Relaxed structures from a DFT study of Zn on Si's site next to a vacancy of Si in Si (Fd-3m)

They can include metastable forms and reference structures, such as a clean host or a free molecule. Learned potentials proposed many of the starting structures, and made any amorphous part.

A periodic cell (Si254Zn, charge -1, net moment 1 μB), relaxed in r2SCAN:
255
Lattice="-10.8885 10.8885 10.8885 10.8885 -10.8885 10.8885 10.8885 10.8885 -10.8885" pbc="T T T"
Si 9.531 9.533 -9.527
Si 10.891 8.169 -8.166
Si 8.167 10.892 -8.163
Si 9.528 6.809 -6.803
Si 6.807 9.529 -6.801
Si 10.888 5.448 -5.439
Si 8.169 8.171 -5.438
Si 5.464 10.893 -5.424
Si 14.971 4.088 -4.079
Si 6.804 6.804 -4.084
Si 12.25 6.813 -4.074
Si 4.086 9.527 -4.083
Si 9.532 9.532 -4.071
Si 4.089 14.985 -4.088
Si 6.838 12.249 -4.048
Si 10.885 2.722 -2.722
Si 16.332 2.725 -2.72
Si 8.166 5.445 -2.721
Si 13.609 5.454 -2.714
Si 5.447 8.169 -2.721
Si 10.892 8.181 -2.706
Si 2.724 10.89 -2.722
Si 8.221 10.895 -2.664
Si 5.454 13.619 -2.719
Si 14.969 1.361 -1.359
Si 6.802 4.079 -1.367
Si 12.246 4.086 -1.358
Si 4.083 6.802 -1.366
Si 9.528 6.81 -1.358
Si 1.361 9.526 -1.363
Si 6.812 9.529 -1.356
Si 4.087 12.254 -1.363
Si 0.003 0.003 -0.003
Si 16.329 0.001 0.005
Si 2.722 2.72 -0.004
Si 8.164 2.721 -0.004
Si 13.611 2.726 0.002
Si 5.442 5.441 -0.002
Si 10.89 5.452 0.005
Si 2.72 8.164 -0.001
Si 8.167 8.168 0.004
Si -0.001 10.887 0
Si 5.448 10.892 0.002
Si 2.722 13.619 -0.008
Si 0.002 16.335 -0.001
Si 14.968 -1.364 1.364
Si 1.358 1.366 1.362
Si 6.803 1.358 1.358
Si 12.246 1.36 1.357
Si 17.692 1.365 1.365
Si 4.08 4.081 1.361
Si 9.526 4.084 1.359
Si 14.968 4.091 1.367
Si 1.357 6.805 1.363
Si 6.804 6.803 1.362
Si 12.239 6.827 1.367
Si -1.366 9.529 1.365
Si 4.083 9.528 1.36
Si 9.538 9.518 1.369
Si 6.817 12.244 1.367
Si 1.362 12.252 1.358
Si -1.359 14.973 1.36
Si 4.087 14.974 1.357
Si 1.364 17.696 1.359
Si 16.333 -2.723 2.725
Si 2.724 -0.005 2.721
Si 8.167 -0.003 2.719
Si 13.612 0.001 2.727
Si -0.011 2.733 2.724
Si 5.44 2.716 2.722
Si 10.891 2.725 2.72
Si 16.334 2.729 2.728
Si 2.718 5.442 2.725
Si 8.16 5.439 2.724
Si 13.605 5.462 2.719
Si -0.005 8.164 2.727
Si 5.441 8.165 2.724
Si 10.878 8.175 2.747
Si 2.72 10.886 2.725
Si 8.172 10.879 2.73
Si -0.001 13.61 2.724
Si 5.448 13.609 2.718
Si -2.722 16.335 2.722
Si 2.725 16.334 2.721
Si 4.086 -4.083 4.084
Si 1.36 -1.359 4.087
Si 6.806 -1.365 4.083
Si 12.248 -1.365 4.082
Si -1.363 1.366 4.091
Si 4.079 1.358 4.087
Si 9.53 1.36 4.078
Si 14.982 1.363 4.094
Si -4.089 4.097 4.093
Si 1.356 4.083 4.09
Si 6.799 4.078 4.084
Si 12.253 4.09 4.081
Si -1.372 6.808 4.092
Si 4.08 6.803 4.085
Si 9.52 6.799 4.085
Si 1.36 9.519 4.092
Si 6.803 9.525 4.086
Si -1.366 12.246 4.082
Si 4.084 12.251 4.083
Si 1.362 14.974 4.085
Si 2.725 -2.72 5.448
Si 8.168 -2.729 5.441
Si 13.613 -2.725 5.442
Si 5.444 -0.003 5.446
Si 10.89 0 5.443
Si 8.17 2.722 5.441
Si 13.615 2.729 5.445
Si 5.439 5.442 5.447
Si 10.889 5.449 5.443
Si -2.747 8.179 5.432
Si 8.163 8.163 5.448
Si -0.005 10.884 5.447
Si 5.441 10.887 5.446
Si 10.882 10.862 5.432
Si -2.73 13.609 5.44
Si 2.721 13.612 5.447
Si 0.003 0.006 5.453
Si -2.717 2.731 5.459
Si 2.718 2.719 5.452
Si -0.007 5.439 5.459
Si 2.717 8.15 5.461
Si -4.139 12.243 6.748
Si 6.804 -4.082 6.807
Si 12.25 -4.093 6.797
Si 4.079 -1.356 6.815
Si 9.527 -1.364 6.804
Si 1.365 1.358 6.824
Si 6.809 1.362 6.802
Si 12.252 1.364 6.803
Si -1.345 4.067 6.837
Si 4.082 4.082 6.811
Si 9.531 4.085 6.804
Si -4.086 6.808 6.803
Si 1.364 6.776 6.834
Si 6.802 6.804 6.807
Si 12.254 6.853 6.757
Si -1.372 9.519 6.803
Si 4.08 9.526 6.807
Si 9.522 9.526 6.81
Si 1.358 12.248 6.806
Si 6.806 12.249 6.806
Si -1.365 14.969 6.804
Si 13.607 5.473 8.138
Si -5.462 8.182 8.135
Si -2.756 10.889 8.132
Si 13.609 -5.452 8.158
Si 8.167 -5.445 8.165
Si 5.442 -2.719 8.172
Si 10.888 -2.727 8.163
Si 2.73 0.006 8.191
Si 8.165 0.001 8.166
Si 0.023 2.707 8.217
Si 5.448 2.724 8.162
Si 10.891 2.724 8.165
Si -2.72 5.442 8.169
Si 2.716 5.396 8.215
Si 8.169 5.445 8.166
Si -0.007 8.153 8.171
Si 5.439 8.165 8.168
Si 10.889 8.167 8.161
Si 2.718 10.886 8.169
Si 8.161 10.887 8.17
Si -5.45 13.606 8.155
Si 9.526 -9.525 9.526
Si 6.802 -6.799 9.532
Si 12.245 -6.808 9.524
Si 4.077 -4.067 9.543
Si 9.522 -4.082 9.53
Si 6.8 -1.356 9.533
Si 4.089 1.387 9.54
Si 9.529 1.363 9.526
Si -4.059 4.07 9.54
Si 6.807 4.087 9.524
Si 12.253 4.1 9.511
Si -6.799 6.81 9.513
Si -1.345 6.775 9.543
Si 4.082 6.8 9.529
Si 9.531 6.807 9.526
Si -4.089 9.518 9.513
Si 1.356 9.521 9.528
Si 6.8 9.528 9.532
Si -6.809 12.244 9.519
Si -1.382 12.245 9.508
Si 1.357 -1.342 9.563
Si -1.257 1.323 9.638
Si 1.418 3.984 9.627
Si 8.164 -8.162 10.89
Si 5.438 -5.432 10.893
Si 10.885 -5.444 10.888
Si 2.72 -2.686 10.908
Si 8.157 -2.717 10.891
Si 5.429 0.011 10.884
Si -2.686 2.705 10.905
Si 8.167 2.725 10.887
Si -5.434 5.441 10.88
Si 0.023 5.396 10.903
Si 5.45 5.451 10.887
Si -8.162 8.166 10.882
Si -2.718 8.153 10.879
Si 2.718 8.159 10.892
Si 8.171 8.171 10.889
Si -5.443 10.883 10.882
Si -0.011 10.887 10.878
Si 0.151 0.014 11.084
Si 2.718 2.561 11.055
Si 6.798 1.371 12.242
Si 4.093 4.074 12.225
Si -4.049 6.77 12.25
Si 6.811 6.81 12.249
Si -6.795 9.517 12.248
Si -1.363 9.521 12.245
Si 9.506 -6.785 12.254
Si 6.748 -4.024 12.257
Si 3.927 -1.168 12.265
Si -1.256 3.972 12.285
Si 1.365 6.788 12.253
Zn 2.041 0.679 12.932
Si 8.131 -5.409 13.611
Si 5.338 -2.611 13.576
Si 8.154 0.006 13.605
Si 0.155 2.529 13.595
Si 5.432 2.731 13.603
Si -2.666 5.385 13.604
Si 2.732 5.422 13.605
Si -5.424 8.146 13.606
Si 0.003 8.159 13.605
Si 1.363 -1.2 14.805
Si 3.931 1.347 14.777
Si 4.059 -4.035 14.958
Si 6.768 -1.344 14.956
Si -1.347 1.35 14.977
Si 1.363 4.047 14.952
Si -4.075 4.078 14.969
Si 6.804 4.081 14.968
Si -1.356 6.793 14.967
Si 4.08 6.797 14.967
Si 2.664 -2.623 16.233
Si 5.339 0.038 16.223
Si 5.427 -5.414 16.318
Si -2.718 2.717 16.328
Si 2.725 2.703 16.297
Si -5.44 5.443 16.33
Si 0.005 5.427 16.317
Si 5.443 5.44 16.33
Si 4.059 -1.346 17.644
Si 1.352 1.355 17.67
Si -1.36 4.08 17.689
Si 4.078 4.069 17.679
Si 2.717 0.003 19.037
Si 0.003 2.717 19.046
Si 1.364 -1.358 20.408

A periodic cell (Si254Zn, charge -2, net moment 2 μB), relaxed in r2SCAN:
255
Lattice="-10.8885 10.8885 10.8885 10.8885 -10.8885 10.8885 10.8885 10.8885 -10.8885" pbc="T T T"
Si 9.528 9.528 -9.529
Si 10.895 8.173 -8.166
Si 8.165 10.89 -8.168
Si 9.539 6.814 -6.804
Si 6.806 9.526 -6.805
Si 10.895 5.449 -5.437
Si 8.172 8.168 -5.44
Si 9.53 4.084 -4.082
Si 14.969 4.098 -4.068
Si 6.807 6.804 -4.083
Si 12.253 6.81 -4.071
Si 9.535 9.526 -4.074
Si 6.796 12.25 -4.095
Si 10.895 2.728 -2.717
Si 16.338 2.728 -2.722
Si 2.725 5.439 -2.727
Si 8.173 5.448 -2.717
Si 13.622 5.472 -2.693
Si 5.445 8.166 -2.721
Si 10.91 8.179 -2.7
Si 8.154 10.891 -2.738
Si 5.441 13.614 -2.728
Si 2.718 16.317 -2.71
Si 9.539 1.362 -1.352
Si 14.973 1.365 -1.361
Si 6.807 4.083 -1.362
Si 12.253 4.095 -1.356
Si 4.081 6.803 -1.362
Si 9.538 6.809 -1.356
Si 6.809 9.526 -1.361
Si 4.084 12.249 -1.362
Si 9.514 12.241 -1.379
Si 1.359 14.959 -1.352
Si 10.895 0 0.007
Si 16.332 0 0
Si 2.72 2.722 -0.005
Si 8.172 2.726 0.003
Si 13.615 2.73 0.003
Si 5.445 5.445 0
Si 10.91 5.465 0.013
Si 2.721 8.166 0
Si 8.177 8.172 0.006
Si 5.447 10.889 0
Si 2.721 13.603 0.007
Si -0.005 16.326 0.003
Si 12.284 6.851 1.349
Si 4.082 -1.361 1.36
Si 9.528 -1.363 1.362
Si 14.97 -1.363 1.362
Si 1.356 1.365 1.359
Si 6.806 1.36 1.36
Si 12.253 1.365 1.364
Si 17.693 1.365 1.359
Si 4.081 4.082 1.359
Si 9.535 4.092 1.36
Si 14.97 4.1 1.362
Si 1.356 6.805 1.359
Si 6.809 6.805 1.36
Si 4.084 9.528 1.362
Si 9.549 9.528 1.362
Si 1.356 12.245 1.364
Si 6.812 12.248 1.362
Si 4.084 14.97 1.362
Si 1.361 17.692 1.36
Si 5.443 -2.722 2.723
Si 2.719 0.002 2.722
Si 8.165 -0.002 2.724
Si 13.607 -0.001 2.725
Si -0.009 2.73 2.719
Si 5.437 2.714 2.723
Si 10.889 2.726 2.725
Si 16.329 2.73 2.718
Si 2.719 5.444 2.721
Si 8.154 5.428 2.725
Si 13.609 5.466 2.723
Si 10.883 8.14 2.736
Si -0.009 8.169 2.718
Si 5.447 8.166 2.723
Si 2.722 10.89 2.725
Si 8.179 10.884 2.719
Si -0.005 13.609 2.725
Si 5.449 13.61 2.723
Si -2.707 16.344 2.726
Si 2.723 16.333 2.724
Si 4.084 -4.084 4.088
Si 1.365 -1.359 4.087
Si 6.805 -1.363 4.088
Si 12.245 -1.363 4.088
Si -1.362 1.362 4.084
Si 4.08 1.356 4.087
Si 9.527 1.361 4.085
Si 14.968 1.365 4.079
Si 1.359 4.083 4.084
Si 6.796 4.071 4.085
Si 12.253 4.092 4.079
Si -1.374 6.81 4.079
Si 4.084 6.804 4.083
Si 9.514 6.787 4.075
Si 1.356 9.53 4.079
Si 6.812 9.528 4.082
Si 12.28 9.466 4.052
Si -1.371 12.245 4.079
Si 4.084 12.253 4.088
Si -4.066 14.984 4.075
Si 1.36 14.971 4.085
Si 13.609 -2.728 5.444
Si 0.001 0.002 5.449
Si 16.325 0 5.437
Si -2.728 2.728 5.437
Si 2.719 2.72 5.449
Si 13.607 2.726 5.443
Si -0.007 5.449 5.437
Si 5.441 5.437 5.448
Si 10.885 5.442 5.447
Si 13.596 8.14 5.449
Si -2.744 8.179 5.422
Si 2.721 8.173 5.437
Si 8.17 8.161 5.444
Si 10.924 10.845 5.409
Si -5.419 10.902 5.449
Si -0.005 10.891 5.443
Si 5.449 10.889 5.444
Si -2.721 13.613 5.447
Si -5.44 16.328 5.444
Si 5.449 -5.445 5.45
Si 2.726 -2.72 5.452
Si 8.166 -2.728 5.45
Si 5.441 -0.005 5.452
Si 10.88 -0.004 5.452
Si 8.16 2.715 5.451
Si 2.725 13.618 5.452
Si 6.798 -4.077 6.82
Si 12.245 -4.092 6.803
Si 4.081 -1.36 6.822
Si 9.512 -1.36 6.82
Si 14.97 -1.363 6.804
Si 1.364 1.357 6.815
Si 6.8 1.357 6.817
Si 12.247 1.361 6.806
Si -1.363 4.084 6.802
Si 4.084 4.074 6.814
Si 9.526 4.079 6.807
Si 14.972 4.092 6.797
Si -4.088 6.809 6.794
Si 1.359 6.814 6.793
Si 6.806 6.803 6.806
Si 12.257 6.787 6.819
Si -1.371 9.526 6.797
Si 4.084 9.528 6.804
Si 9.537 9.532 6.795
Si -4.066 12.241 6.819
Si 1.36 12.251 6.806
Si 6.813 12.253 6.803
Si 8.167 -5.446 8.165
Si 5.439 -2.718 8.193
Si 10.882 -2.728 8.167
Si 2.721 0 8.189
Si 8.137 -0.012 8.195
Si 13.608 -0.002 8.167
Si -0.003 2.724 8.165
Si 5.431 2.699 8.188
Si 10.881 2.715 8.172
Si -2.727 5.449 8.159
Si 8.161 5.436 8.171
Si 2.718 5.456 8.151
Si -5.451 8.172 8.155
Si -0.005 8.168 8.16
Si 5.443 8.164 8.168
Si 10.888 8.161 8.162
Si -2.707 10.891 8.178
Si 2.723 10.89 8.167
Si 8.17 10.884 8.162
Si -5.44 13.61 8.162
Si 6.798 -6.791 9.535
Si 12.245 -6.808 9.52
Si 9.512 -4.077 9.535
Si 12.244 -1.363 9.527
Si 9.515 1.357 9.532
Si -4.083 4.083 9.525
Si 1.368 4.096 9.51
Si 6.8 4.071 9.532
Si -6.805 6.805 9.523
Si -1.362 6.804 9.525
Si 4.084 6.801 9.528
Si 9.527 6.803 9.527
Si -4.084 9.526 9.523
Si 1.361 9.526 9.526
Si 6.806 9.529 9.526
Si -6.807 12.248 9.52
Si 4.055 -4.026 9.585
Si 1.396 -1.374 9.574
Si 6.747 -1.334 9.586
Si 4.095 1.325 9.574
Si 8.166 -8.161 10.883
Si 5.439 -5.418 10.893
Si 10.882 -5.445 10.883
Si 8.139 -2.718 10.893
Si -0.006 0.013 10.863
Si 10.88 -0.005 10.891
Si -2.718 2.721 10.883
Si 2.708 2.727 10.863
Si 8.144 2.699 10.901
Si -5.445 5.445 10.887
Si 0 5.439 10.883
Si 5.438 5.433 10.894
Si -8.168 8.166 10.885
Si -2.724 8.166 10.887
Si 2.721 8.162 10.889
Si 8.165 8.164 10.889
Si -5.445 10.889 10.885
Si 2.828 -2.593 11.018
Si 5.314 -0.107 11.018
Si 1.392 1.329 12.189
Si 6.758 1.325 12.237
Si 9.518 4.074 12.248
Si 6.805 6.801 12.249
Si 9.512 -6.791 12.252
Si 6.747 -4.026 12.277
Si 9.51 -1.36 12.251
Si -1.351 4.072 12.254
Si 4.082 4.06 12.25
Si -4.082 6.803 12.251
Si 1.362 6.798 12.251
Si 5.314 -2.593 13.504
Si 8.137 -5.416 13.599
Zn 2.701 0.02 13.631
Si 8.144 0 13.611
Si 0.035 2.686 13.568
Si 5.47 2.727 13.624
Si -2.718 5.439 13.607
Si 2.725 5.43 13.607
Si -0.001 8.161 13.612
Si 5.444 8.162 13.612
Si 4.095 -4.037 14.936
Si 6.758 -1.374 14.936
Si 4.143 1.329 14.94
Si 6.8 -6.794 14.968
Si -1.328 1.348 14.959
Si 1.373 4.049 14.959
Si -4.076 4.08 14.976
Si -1.359 6.797 14.976
Si 4.082 6.798 14.971
Si 5.431 -5.423 16.31
Si -2.702 2.709 16.32
Si 2.765 2.686 16.297
Si 0.012 5.423 16.32
Si 4.082 -1.361 17.671
Si 1.373 1.348 17.661
Si -1.358 4.079 17.69
Si 4.078 4.072 17.683
Si 2.725 -0.004 19.041
Si 0.012 2.709 19.034
Si 1.362 -1.361 20.409
Si -1.359 1.365 20.408
Si -0.001 0.001 21.772
